Relaxed point defects in CaY2S4 (Pnma)

Each is one defect in a periodic cell, named by the atoms that it adds and removes. Nearby atoms may have rearranged, and its site needn't be the most stable one. Unless it was free, the lattice is the bulk crystal's, which may come from another functional.

One S vacancy (Ca12S47Y24, charge +2), loosely relaxed in r2SCAN:
83
Lattice="0 -11.782 0 -11.9978 0 0 0 0 -14.0913" pbc="T T T"
S -10.441 -8.822 -13.622
S -10.437 -4.909 -13.582
S -10.441 -0.996 -13.62
S -7.086 -4.908 -12.981
S -7.035 -8.95 -12.916
S -7.034 -0.867 -12.915
Y -5.073 -10.8 -12.728
Y -1.069 -8.825 -12.712
Y -1.063 -4.908 -12.7
Y -1.069 -0.99 -12.714
Y -5.232 -6.879 -12.474
Y -5.229 -2.938 -12.476
Ca -9.356 -10.8 -11.94
Ca -9.024 -6.869 -11.804
Ca -9.022 -2.951 -11.803
S -3.58 -8.886 -11.466
S -3.565 -4.909 -11.499
S -3.578 -0.93 -11.467
S -0.302 -10.799 -11.069
S -0.424 -6.883 -11.034
S -0.426 -2.931 -11.034
S -6.44 -6.922 -10.085
S -6.437 -2.89 -10.088
S -9.473 -8.871 -9.644
S -9.533 -4.909 -9.629
S -9.472 -0.946 -9.643
Ca -2.793 -10.799 -9.352
Ca -2.998 -6.867 -9.34
Ca -3.001 -2.949 -9.339
Y -11.206 -6.87 -8.658
Y -11.206 -2.946 -8.66
Y -11.144 -10.8 -8.609
Y -7.015 -4.904 -8.46
Y -7.125 -8.683 -8.263
Y -7.125 -1.137 -8.259
S -1.052 -8.85 -8.15
S -1.063 -4.908 -8.158
S -1.052 -0.965 -8.151
S -4.488 -8.864 -7.621
S -4.488 -0.952 -7.622
S -4.412 -4.909 -7.549
S -7.582 -10.799 -6.66
S -7.571 -6.822 -6.516
S -7.573 -2.994 -6.511
S -10.893 -6.882 -5.962
S -10.894 -2.937 -5.963
S -10.878 -10.799 -5.92
Y -4.959 -10.8 -5.687
Y -4.9 -6.866 -5.647
Y -4.903 -2.949 -5.649
Y -0.762 -8.84 -5.458
Y -0.761 -4.909 -5.471
Y -0.761 -0.976 -5.459
Ca -9.032 -8.826 -4.664
Ca -9.04 -4.908 -4.696
Ca -9.033 -0.991 -4.664
S -2.46 -10.799 -4.521
S -2.431 -6.876 -4.488
S -2.432 -2.94 -4.489
S -5.627 -8.835 -4.018
S -5.537 -4.907 -3.981
S -5.628 -0.981 -4.017
S -11.601 -8.823 -3.05
S -11.587 -4.909 -3.067
S -11.602 -0.996 -3.051
S -8.472 -10.8 -2.554
S -8.457 -6.863 -2.546
S -8.457 -2.953 -2.546
Ca -2.957 -8.824 -2.334
Ca -2.964 -4.907 -2.29
Ca -2.956 -0.988 -2.335
Y -6.793 -8.825 -1.593
Y -6.752 -4.909 -1.59
Y -6.792 -0.994 -1.591
Y -10.991 -10.801 -1.412
Y -10.97 -6.854 -1.376
Y -10.97 -2.963 -1.375
S -4.889 -10.799 -1.225
S -4.921 -6.899 -1.073
S -4.921 -2.92 -1.075
S -1.619 -10.798 -0.473
S -1.592 -6.869 -0.489
S -1.593 -2.946 -0.489

One Ca vacancy (Ca11S48Y24, charge -2), relaxed in r2SCAN:
83
Lattice="0 -11.782 0 -11.9978 0 0 0 0 -14.0913" pbc="T T T"
S -10.486 -8.773 -13.628
S -10.444 -4.908 -13.605
S -10.484 -1.043 -13.628
S -7.098 -8.767 -13.031
S -7.114 -4.904 -13.004
S -7.096 -1.042 -13.03
Y -1.06 -8.836 -12.737
Y -1.052 -4.905 -12.731
Y -1.058 -0.975 -12.736
Y -5.415 -10.795 -12.453
Y -5.258 -6.868 -12.514
Y -5.256 -2.941 -12.514
Ca -9.049 -7.011 -11.777
Ca -9.042 -2.802 -11.775
S -3.591 -8.82 -11.594
S -3.589 -0.99 -11.594
S -3.56 -4.906 -11.534
S -0.64 -10.796 -11.014
S -0.46 -6.871 -11.046
S -0.463 -2.939 -11.044
S -6.417 -6.873 -10.078
S -6.422 -2.94 -10.081
S -6.119 -10.797 -9.913
S -9.575 -4.907 -9.616
S -9.552 -8.775 -9.478
S -9.55 -1.038 -9.479
Ca -3.145 -10.797 -9.402
Ca -3.045 -6.886 -9.379
Ca -3.042 -2.926 -9.38
Y -11.221 -10.799 -8.772
Y -11.257 -6.872 -8.647
Y -11.256 -2.939 -8.648
Y -7.059 -8.839 -8.41
Y -7.084 -4.905 -8.425
Y -7.059 -0.974 -8.41
S -1.112 -8.827 -8.14
S -1.135 -4.905 -8.13
S -1.113 -0.985 -8.141
S -4.448 -4.906 -7.55
S -4.412 -8.804 -7.504
S -4.412 -1.009 -7.505
S -7.541 -10.797 -6.497
S -7.547 -6.864 -6.51
S -7.547 -2.947 -6.509
S -10.897 -10.797 -6.027
S -10.898 -6.859 -5.957
S -10.899 -2.957 -5.957
Y -4.914 -10.798 -5.662
Y -4.93 -6.865 -5.66
Y -4.929 -2.947 -5.66
Y -0.742 -8.843 -5.462
Y -0.74 -0.971 -5.464
Y -0.764 -4.907 -5.447
Ca -8.991 -8.841 -4.753
Ca -8.992 -0.971 -4.753
Ca -8.976 -4.906 -4.745
S -2.415 -10.798 -4.473
S -2.423 -6.875 -4.474
S -2.422 -2.937 -4.473
S -5.513 -8.837 -3.971
S -5.537 -4.906 -3.976
S -5.517 -0.975 -3.972
S -11.521 -8.868 -3.075
S -11.559 -4.907 -3.073
S -11.525 -0.949 -3.076
S -8.409 -10.799 -2.586
S -8.431 -6.87 -2.587
S -8.431 -2.943 -2.587
Ca -2.961 -8.834 -2.299
Ca -2.973 -4.905 -2.302
Ca -2.962 -0.975 -2.297
Y -6.745 -8.832 -1.587
Y -6.765 -4.908 -1.593
Y -6.744 -0.982 -1.586
Y -10.947 -6.88 -1.387
Y -10.948 -2.934 -1.385
Y -10.873 -10.8 -1.307
S -4.894 -10.798 -1.054
S -4.889 -6.853 -1.113
S -4.891 -2.962 -1.113
S -1.54 -10.797 -0.545
S -1.585 -6.855 -0.534
S -1.586 -2.956 -0.535

One Y vacancy (Ca12S48Y23, charge -3), loosely relaxed in r2SCAN:
83
Lattice="0 -11.782 0 -11.9978 0 0 0 0 -14.0913" pbc="T T T"
S -10.434 -8.832 -13.607
S -10.417 -4.909 -13.591
S -10.434 -0.988 -13.607
S -7.09 -8.773 -13.022
S -7.067 -4.907 -12.998
S -7.089 -1.044 -13.021
Y -1.051 -8.868 -12.702
Y -1.058 -4.909 -12.73
Y -1.052 -0.948 -12.704
Y -5.209 -6.887 -12.489
Y -5.207 -2.93 -12.487
Y -5.345 -10.798 -12.414
Ca -8.968 -6.87 -11.745
Ca -8.97 -2.95 -11.742
S -3.547 -4.911 -11.554
S -3.562 -8.875 -11.528
S -3.562 -0.94 -11.53
Ca -9.465 -10.802 -11.441
S -0.34 -10.799 -11.067
S -0.476 -6.864 -11.072
S -0.478 -2.951 -11.073
S -6.659 -10.801 -10.128
S -6.312 -6.855 -10.053
S -6.316 -2.966 -10.054
S -9.514 -8.655 -9.679
S -9.513 -1.162 -9.678
S -9.561 -4.912 -9.609
Ca -2.562 -10.801 -9.348
Ca -3.072 -6.885 -9.306
Ca -3.074 -2.933 -9.31
Y -11.276 -6.952 -8.676
Y -11.273 -2.868 -8.678
Y -7.15 -8.833 -8.432
Y -7.083 -4.909 -8.413
Y -7.151 -0.987 -8.432
S -1.097 -4.907 -8.163
S -1.234 -8.681 -8.112
S -1.235 -1.141 -8.112
S -4.524 -8.842 -7.553
S -4.525 -0.977 -7.553
S -4.437 -4.91 -7.514
S -7.57 -10.801 -6.508
S -7.559 -6.86 -6.502
S -7.559 -2.959 -6.502
S -10.885 -6.866 -5.962
S -10.886 -2.955 -5.963
S -10.88 -10.799 -5.894
Y -4.951 -10.8 -5.715
Y -4.928 -6.898 -5.672
Y -4.927 -2.921 -5.672
Y -0.705 -8.89 -5.534
Y -0.761 -4.911 -5.493
Y -0.704 -0.927 -5.535
Ca -9.058 -8.885 -4.766
Ca -8.993 -4.909 -4.753
Ca -9.06 -0.932 -4.766
S -2.434 -10.799 -4.524
S -2.414 -6.876 -4.489
S -2.411 -2.942 -4.49
S -5.493 -8.851 -3.961
S -5.537 -4.909 -3.989
S -5.493 -0.967 -3.962
S -11.547 -4.91 -3.067
S -11.609 -8.817 -3.032
S -11.611 -1.003 -3.032
S -8.425 -10.8 -2.565
S -8.423 -6.883 -2.569
S -8.422 -2.938 -2.569
Ca -2.897 -8.834 -2.348
Ca -2.951 -4.906 -2.339
Ca -2.897 -0.979 -2.349
Y -6.721 -8.843 -1.596
Y -6.739 -4.911 -1.607
Y -6.722 -0.978 -1.596
Y -10.932 -10.802 -1.382
Y -10.932 -6.876 -1.371
Y -10.933 -2.942 -1.372
S -4.876 -6.861 -1.1
S -4.877 -2.959 -1.098
S -4.898 -10.802 -1.028
S -1.565 -10.798 -0.551
S -1.566 -6.869 -0.526
S -1.566 -2.946 -0.525

One Y vacancy (Ca12S48Y23, charge -2, atomic moments summing to 0.7 μB), loosely relaxed in r2SCAN:
83
Lattice="0 -11.782 0 -11.9978 0 0 0 0 -14.0913" pbc="T T T"
S -10.435 -8.824 -13.606
S -10.417 -4.909 -13.608
S -10.435 -0.992 -13.608
S -7.09 -8.777 -13.016
S -7.07 -4.908 -12.995
S -7.089 -1.038 -13.014
Y -1.053 -8.872 -12.697
Y -1.057 -4.907 -12.739
Y -1.051 -0.943 -12.695
Y -5.21 -6.887 -12.495
Y -5.209 -2.931 -12.492
Y -5.341 -10.799 -12.418
Ca -8.977 -6.872 -11.749
Ca -8.971 -2.946 -11.747
S -3.542 -4.91 -11.561
S -3.561 -8.871 -11.526
S -3.561 -0.943 -11.527
Ca -9.464 -10.801 -11.448
S -0.339 -10.797 -11.053
S -0.466 -6.86 -11.076
S -0.474 -2.954 -11.074
S -6.632 -10.797 -10.118
S -6.307 -6.852 -10.057
S -6.305 -2.969 -10.056
S -9.518 -8.664 -9.669
S -9.513 -1.154 -9.675
S -9.555 -4.91 -9.608
Ca -2.615 -10.802 -9.366
Ca -3.076 -6.882 -9.322
Ca -3.074 -2.934 -9.323
Y -11.265 -6.936 -8.684
Y -11.262 -2.877 -8.685
Y -7.143 -8.821 -8.447
Y -7.075 -4.91 -8.42
Y -7.144 -0.994 -8.449
S -1.096 -4.904 -8.161
S -1.225 -8.704 -8.114
S -1.204 -1.105 -8.113
S -4.501 -8.85 -7.555
S -4.502 -0.972 -7.556
S -4.429 -4.911 -7.519
S -7.608 -10.796 -6.525
S -7.564 -6.858 -6.514
S -7.564 -2.96 -6.516
S -10.889 -6.883 -5.966
S -10.889 -2.947 -5.965
S -10.889 -10.809 -5.762
Y -4.958 -10.803 -5.714
Y -4.938 -6.892 -5.677
Y -4.939 -2.926 -5.681
Y -0.773 -8.828 -5.525
Y -0.757 -4.912 -5.49
Y -0.773 -0.997 -5.525
Ca -8.983 -4.911 -4.754
Ca -8.983 -8.84 -4.746
Ca -8.98 -0.981 -4.748
S -2.435 -10.803 -4.527
S -2.432 -6.866 -4.479
S -2.432 -2.96 -4.479
S -5.516 -8.854 -3.975
S -5.542 -4.909 -3.992
S -5.518 -0.968 -3.974
S -11.597 -8.848 -3.059
S -11.542 -4.909 -3.075
S -11.595 -0.969 -3.062
S -8.427 -10.802 -2.567
S -8.424 -6.88 -2.568
S -8.421 -2.941 -2.568
Ca -2.921 -8.84 -2.33
Ca -2.958 -4.908 -2.318
Ca -2.924 -0.977 -2.33
Y -6.726 -8.843 -1.588
Y -6.737 -4.911 -1.603
Y -6.726 -0.978 -1.585
Y -10.921 -10.799 -1.355
Y -10.931 -6.875 -1.383
Y -10.929 -2.943 -1.381
S -4.875 -6.866 -1.104
S -4.875 -2.957 -1.102
S -4.894 -10.802 -1.036
S -1.56 -10.799 -0.552
S -1.557 -6.881 -0.534
S -1.556 -2.932 -0.536

One interstitial S atom (Ca12S49Y24, charge -2), relaxed in r2SCAN:
85
Lattice="0 -11.782 0 -11.9978 0 0 0 0 -14.0913" pbc="T T T"
S -3.869 -0.983 -13.961
S -10.403 -8.808 -13.607
S -10.403 -4.941 -13.606
S -10.575 -0.985 -13.536
S -7.176 -0.984 -12.994
S -7.11 -8.834 -12.938
S -7.11 -4.912 -12.939
Y -1.438 -0.984 -12.783
Y -1.044 -8.843 -12.731
Y -1.043 -4.905 -12.732
Y -5.141 -10.888 -12.524
Y -5.241 -6.873 -12.517
Y -5.138 -2.859 -12.52
Ca -8.992 -10.821 -11.809
Ca -8.989 -6.875 -11.805
Ca -8.991 -2.931 -11.807
S -3.55 -8.834 -11.536
S -3.547 -4.916 -11.535
S -0.51 -10.838 -11.077
S -0.511 -2.91 -11.077
S -0.435 -6.873 -11.045
S -3.628 -0.982 -11.002
S -6.475 -10.793 -10.118
S -6.402 -6.873 -10.084
S -6.475 -2.956 -10.119
S -9.576 -8.842 -9.627
S -9.576 -4.907 -9.626
S -9.572 -0.983 -9.613
Ca -3.038 -6.876 -9.383
Ca -3.037 -10.772 -9.255
Ca -3.034 -2.978 -9.259
Y -11.281 -10.804 -8.712
Y -11.236 -6.873 -8.656
Y -11.279 -2.944 -8.713
Y -7.065 -8.85 -8.443
Y -7.065 -4.897 -8.442
Y -7.037 -0.983 -8.441
S -1.097 -8.819 -8.125
S -1.099 -4.927 -8.126
S -1.109 -0.983 -8.135
S -4.446 -4.914 -7.55
S -4.446 -8.834 -7.549
S -4.457 -0.983 -7.468
S -7.589 -6.874 -6.593
S -7.554 -10.822 -6.538
S -7.554 -2.926 -6.537
S -10.884 -10.818 -6.006
S -10.867 -6.875 -5.98
S -10.882 -2.933 -6.006
Y -4.971 -6.873 -5.676
Y -4.946 -10.784 -5.636
Y -4.946 -2.965 -5.637
Y -0.735 -0.984 -5.483
Y -0.703 -8.829 -5.431
Y -0.705 -4.919 -5.433
Ca -8.879 -8.867 -4.751
Ca -8.883 -4.88 -4.747
Ca -8.975 -0.982 -4.677
S -2.405 -10.764 -4.528
S -2.444 -6.873 -4.495
S -2.406 -2.985 -4.528
S -5.717 -8.804 -4.049
S -5.714 -4.943 -4.048
S -5.375 -0.984 -3.933
S -11.444 -8.874 -3.097
S -11.446 -4.877 -3.099
S -11.599 -0.986 -3.052
S -8.517 -6.878 -2.65
S -8.379 -10.893 -2.536
S -8.376 -2.856 -2.535
Ca -2.663 -0.981 -2.363
Ca -3.077 -8.791 -2.297
Ca -3.075 -4.954 -2.296
Y -6.922 -8.797 -1.551
Y -6.924 -4.956 -1.554
Y -6.362 -0.983 -1.498
Y -10.983 -6.873 -1.423
Y -10.87 -10.826 -1.346
Y -10.87 -2.925 -1.346
S -4.981 -10.421 -1.158
S -4.984 -3.33 -1.154
S -4.99 -6.877 -1.115
S -1.472 -10.664 -0.609
S -1.473 -3.085 -0.612
S -1.588 -6.874 -0.536

One interstitial S atom (Ca12S49Y24, charge -1, atomic moments summing to 0.7 μB), relaxed in r2SCAN:
85
Lattice="0 -11.782 0 -11.9978 0 0 0 0 -14.0913" pbc="T T T"
S -3.945 -1.206 -14.067
S -10.421 -8.827 -13.605
S -10.404 -4.948 -13.603
S -10.574 -0.994 -13.549
S -7.11 -4.904 -12.956
S -7.194 -0.992 -12.997
S -7.119 -8.834 -12.938
Y -1.37 -1.033 -12.795
Y -1.061 -8.867 -12.721
Y -1.044 -4.926 -12.731
Y -5.196 -10.899 -12.515
Y -5.243 -6.885 -12.5
Y -5.217 -2.908 -12.453
Ca -9.028 -10.819 -11.804
Ca -9.007 -6.88 -11.796
Ca -9.037 -2.935 -11.8
S -3.568 -8.853 -11.534
S -3.556 -4.911 -11.532
S -0.491 -10.866 -11.092
S -0.446 -6.892 -11.051
S -0.501 -2.927 -11.08
S -3.615 -0.946 -11.097
S -6.482 -10.787 -10.114
S -6.407 -6.859 -10.075
S -6.486 -2.943 -10.087
S -9.573 -8.839 -9.621
S -9.572 -4.908 -9.62
S -9.573 -0.984 -9.61
Ca -3.05 -6.874 -9.368
Ca -3.047 -10.762 -9.262
Ca -3.034 -2.96 -9.276
Y -11.282 -10.803 -8.714
Y -11.243 -6.874 -8.664
Y -11.274 -2.945 -8.705
Y -7.064 -8.837 -8.432
Y -7.069 -4.895 -8.415
Y -7.053 -0.965 -8.419
S -1.114 -0.986 -8.15
S -1.103 -8.824 -8.131
S -1.103 -4.922 -8.138
S -4.446 -8.818 -7.537
S -4.444 -4.9 -7.542
S -4.457 -0.968 -7.487
S -7.576 -6.86 -6.558
S -7.551 -10.804 -6.521
S -7.547 -2.917 -6.513
S -10.877 -10.814 -6.009
S -10.866 -6.874 -5.985
S -10.879 -2.934 -6.006
Y -4.958 -6.856 -5.662
Y -4.939 -10.772 -5.637
Y -4.931 -2.944 -5.642
Y -0.727 -0.978 -5.503
Y -0.702 -8.83 -5.439
Y -0.708 -4.918 -5.449
Ca -8.888 -8.849 -4.75
Ca -8.919 -4.871 -4.754
Ca -8.985 -0.971 -4.701
S -2.399 -10.762 -4.531
S -2.431 -6.876 -4.496
S -2.392 -2.974 -4.535
S -5.68 -8.796 -4.022
S -5.626 -4.908 -3.991
S -5.357 -0.97 -3.919
S -11.448 -8.874 -3.093
S -11.463 -4.891 -3.097
S -11.598 -0.989 -3.057
S -8.496 -6.838 -2.622
S -8.39 -10.867 -2.533
S -8.357 -2.854 -2.544
Ca -2.626 -0.974 -2.418
Ca -3.077 -8.795 -2.309
Ca -2.977 -4.965 -2.322
Y -6.884 -4.944 -1.567
Y -6.901 -8.775 -1.548
Y -6.469 -0.93 -1.538
Y -10.897 -10.827 -1.351
Y -10.979 -6.884 -1.412
Y -10.857 -2.939 -1.361
S -4.974 -10.435 -1.115
S -4.969 -6.844 -1.099
S -4.895 -3.229 -1.137
S -1.528 -10.727 -0.582
S -1.447 -3.101 -0.623
S -1.584 -6.894 -0.532

One interstitial Ca atom (Ca13S48Y24, charge +2), relaxed in r2SCAN:
85
Lattice="0 -11.782 0 -11.9978 0 0 0 0 -14.0913" pbc="T T T"
Ca -8.409 -2.944 -13.953
S -10.352 -8.838 -13.473
S -10.421 -4.807 -13.482
S -10.419 -1.084 -13.48
S -6.929 -5.009 -13.205
S -6.927 -0.881 -13.207
S -6.975 -8.837 -13.106
Y -5.089 -10.756 -12.597
Y -5.091 -6.916 -12.597
Y -5.112 -2.946 -12.561
Y -0.966 -8.836 -12.532
Y -1.063 -4.922 -12.541
Y -1.062 -0.971 -12.541
Ca -8.919 -10.788 -11.736
Ca -8.921 -6.892 -11.736
S -3.502 -8.836 -11.471
S -3.563 -4.893 -11.45
S -3.563 -0.999 -11.45
Ca -9.686 -2.951 -11.251
S -0.405 -10.828 -10.879
S -0.402 -6.844 -10.879
S -0.41 -2.946 -10.829
S -6.761 -2.947 -10.408
S -6.452 -10.813 -10.268
S -6.454 -6.862 -10.268
S -9.567 -8.837 -9.607
S -9.612 -4.939 -9.421
S -9.612 -0.955 -9.424
Ca -2.94 -10.798 -9.318
Ca -2.94 -6.878 -9.318
Ca -2.888 -2.946 -9.278
Y -7.024 -8.838 -8.576
Y -7.006 -4.892 -8.587
Y -7.006 -0.999 -8.588
Y -11.185 -10.77 -8.475
Y -11.186 -6.905 -8.474
Y -11.21 -2.948 -8.289
S -1.063 -8.837 -8.002
S -1.053 -4.909 -7.995
S -1.052 -0.983 -7.995
S -4.418 -8.837 -7.663
S -4.411 -4.905 -7.678
S -4.412 -0.989 -7.677
S -7.565 -10.803 -6.737
S -7.564 -6.873 -6.736
S -7.557 -2.946 -6.719
S -10.857 -10.801 -5.772
Y -4.947 -10.777 -5.792
S -10.857 -6.875 -5.772
Y -4.947 -6.897 -5.791
Y -4.907 -2.947 -5.822
S -10.871 -2.947 -5.648
Y -0.728 -8.837 -5.322
Y -0.777 -4.938 -5.334
Y -0.778 -0.954 -5.333
Ca -8.721 -8.837 -4.864
Ca -8.724 -4.94 -4.906
Ca -8.723 -0.951 -4.905
S -2.513 -10.783 -4.477
S -2.513 -6.891 -4.477
S -2.497 -2.947 -4.45
S -5.79 -4.896 -4.269
S -5.793 -0.997 -4.272
S -5.825 -8.837 -4.209
S -11.774 -8.839 -2.814
S -11.884 -5.013 -2.831
S -11.883 -0.882 -2.83
S -8.468 -10.812 -2.56
S -8.468 -6.864 -2.561
S -8.502 -2.947 -2.495
Ca -2.677 -8.835 -2.175
Ca -2.763 -4.946 -2.209
Ca -2.756 -0.942 -2.206
Y -6.557 -5.037 -1.818
Y -6.554 -0.858 -1.82
Y -6.722 -8.839 -1.701
Y -11.246 -2.947 -1.436
Y -10.902 -10.779 -1.254
Y -10.903 -6.898 -1.255
S -4.76 -10.741 -1.249
S -4.762 -6.937 -1.248
S -4.873 -2.947 -1.227
S -1.529 -10.8 -0.279
S -1.529 -6.872 -0.281
S -1.673 -2.945 -0.291

One interstitial Y atom (Ca12S48Y25, charge +3), relaxed in r2SCAN:
85
Lattice="0 -11.782 0 -11.9978 0 0 0 0 -14.0913" pbc="T T T"
S -10.454 -8.837 -13.497
S -10.455 -4.893 -13.459
S -10.455 -1 -13.459
S -7.092 -8.834 -13.178
S -7.073 -4.9 -13.207
S -7.074 -0.989 -13.204
Y -5.251 -2.943 -12.985
Y -5.224 -10.754 -12.707
Y -5.221 -6.916 -12.707
Y -1.057 -8.835 -12.569
Y -1.041 -4.89 -12.555
Y -1.042 -1 -12.555
Ca -8.984 -6.882 -11.85
Ca -8.896 -2.946 -11.926
Ca -8.986 -10.792 -11.85
S -3.676 -4.906 -11.716
S -3.676 -0.982 -11.716
S -3.606 -8.837 -11.548
S -0.476 -10.818 -10.881
S -0.473 -6.853 -10.88
S -0.99 -2.944 -10.647
S -6.405 -2.946 -10.371
S -6.456 -10.838 -10.318
S -6.455 -6.834 -10.318
Y -3.779 -2.945 -9.937
S -9.526 -8.836 -9.699
S -9.6 -4.873 -9.737
S -9.599 -1.018 -9.739
Ca -2.902 -10.761 -9.398
Ca -2.896 -6.919 -9.396
Y -6.984 -8.836 -8.666
Y -7.11 -4.932 -8.642
Y -11.141 -2.944 -8.586
Y -7.111 -0.958 -8.642
Y -11.091 -10.755 -8.549
Y -11.09 -6.918 -8.548
S -0.983 -8.836 -8.047
S -0.928 -5.03 -7.929
S -0.929 -0.858 -7.929
S -4.417 -4.774 -7.773
S -4.418 -1.116 -7.771
S -4.375 -8.836 -7.71
Ca -2.372 -2.945 -7.192
S -7.543 -10.803 -6.825
S -7.545 -6.869 -6.824
S -7.686 -2.945 -6.816
Y -4.924 -10.766 -5.831
S -10.769 -10.729 -5.804
S -10.765 -6.938 -5.802
Y -4.925 -6.904 -5.833
S -10.892 -2.948 -5.84
Y -5.259 -2.947 -5.664
Y -0.742 -8.829 -5.358
Y -0.57 -5.049 -5.231
Y -0.568 -0.841 -5.233
Ca -8.696 -8.836 -4.913
Ca -8.771 -4.944 -4.889
Ca -8.778 -0.942 -4.893
S -2.533 -2.945 -4.578
S -2.499 -10.808 -4.526
S -2.505 -6.862 -4.524
S -5.798 -8.835 -4.277
S -5.911 -5.01 -4.285
S -5.914 -0.881 -4.286
S -11.889 -8.838 -2.83
S -11.852 -4.895 -2.769
S -11.847 -1.001 -2.772
S -8.553 -10.777 -2.605
S -8.553 -6.899 -2.604
S -8.543 -2.941 -2.632
Ca -2.768 -8.834 -2.198
Ca -2.753 -4.941 -2.168
Ca -2.753 -0.947 -2.168
Y -6.761 -8.837 -1.763
Y -6.819 -4.945 -1.786
Y -6.815 -0.945 -1.782
S -4.902 -2.947 -1.501
Y -10.986 -10.78 -1.27
S -4.891 -10.805 -1.316
Y -10.984 -6.895 -1.27
S -4.893 -6.868 -1.317
Y -10.945 -2.947 -1.24
S -1.614 -10.814 -0.296
S -1.613 -6.858 -0.297
S -1.616 -2.944 -0.314

One interstitial Y atom (Ca12S48Y25, charge +2, atomic moments summing to 0.7 μB), loosely relaxed in r2SCAN:
85
Lattice="0 -11.782 0 -11.9978 0 0 0 0 -14.0913" pbc="T T T"
S -10.453 -8.837 -13.502
S -10.46 -4.895 -13.471
S -10.46 -0.998 -13.47
S -7.106 -8.834 -13.183
S -7.093 -4.912 -13.197
S -7.094 -0.977 -13.196
Y -5.247 -2.944 -12.846
Y -5.228 -10.753 -12.707
Y -5.224 -6.919 -12.709
Y -1.059 -8.837 -12.582
Y -1.046 -4.9 -12.559
Y -1.046 -0.991 -12.559
Ca -8.981 -10.8 -11.852
Ca -8.978 -6.873 -11.852
Ca -8.909 -2.945 -11.917
S -3.647 -4.99 -11.722
S -3.646 -0.897 -11.722
S -3.601 -8.838 -11.55
S -0.459 -10.805 -10.888
S -0.462 -6.866 -10.888
S -0.94 -2.944 -10.689
S -6.464 -10.827 -10.315
S -6.459 -6.844 -10.315
S -6.469 -2.945 -10.346
Y -3.772 -2.945 -9.996
S -9.523 -8.835 -9.703
S -9.6 -4.878 -9.728
S -9.602 -1.013 -9.728
Ca -2.91 -10.776 -9.42
Ca -2.913 -6.896 -9.419
Y -6.988 -8.834 -8.657
Y -7.096 -4.929 -8.636
Y -11.147 -2.946 -8.598
Y -7.095 -0.96 -8.635
Y -11.087 -10.752 -8.548
Y -11.089 -6.919 -8.549
S -0.984 -8.836 -8.05
S -0.923 -5.038 -7.938
S -0.921 -0.851 -7.939
S -4.443 -1.087 -7.751
S -4.377 -8.835 -7.711
S -4.443 -4.801 -7.749
Ca -2.407 -2.944 -7.278
S -7.557 -10.797 -6.809
S -7.556 -6.873 -6.808
S -7.681 -2.944 -6.799
Y -4.927 -10.776 -5.839
S -10.776 -10.735 -5.799
S -10.775 -6.935 -5.799
Y -4.928 -6.896 -5.838
S -10.883 -2.946 -5.844
Y -5.242 -2.946 -5.666
Y -0.747 -8.833 -5.364
Y -0.585 -5.03 -5.245
Y -0.584 -0.859 -5.246
Ca -8.703 -8.835 -4.905
Ca -8.764 -4.942 -4.885
Ca -8.765 -0.943 -4.885
S -2.53 -2.944 -4.615
S -2.501 -10.807 -4.524
S -2.503 -6.862 -4.523
S -5.802 -8.836 -4.279
S -5.9 -5.004 -4.269
S -5.899 -0.885 -4.269
S -11.879 -8.838 -2.841
S -11.854 -4.897 -2.778
S -11.852 -0.998 -2.779
S -8.548 -10.786 -2.6
S -8.547 -6.889 -2.6
S -8.534 -2.945 -2.619
Ca -2.763 -8.835 -2.21
Ca -2.764 -4.93 -2.161
Ca -2.763 -0.96 -2.161
Y -6.761 -8.838 -1.765
Y -6.799 -4.933 -1.759
Y -6.798 -0.96 -1.759
S -4.886 -2.948 -1.423
Y -10.983 -10.779 -1.274
S -4.887 -10.799 -1.32
Y -10.982 -6.896 -1.275
S -4.888 -6.877 -1.322
Y -10.951 -2.946 -1.243
S -1.606 -10.807 -0.32
S -1.608 -6.865 -0.318
S -1.6 -2.945 -0.318
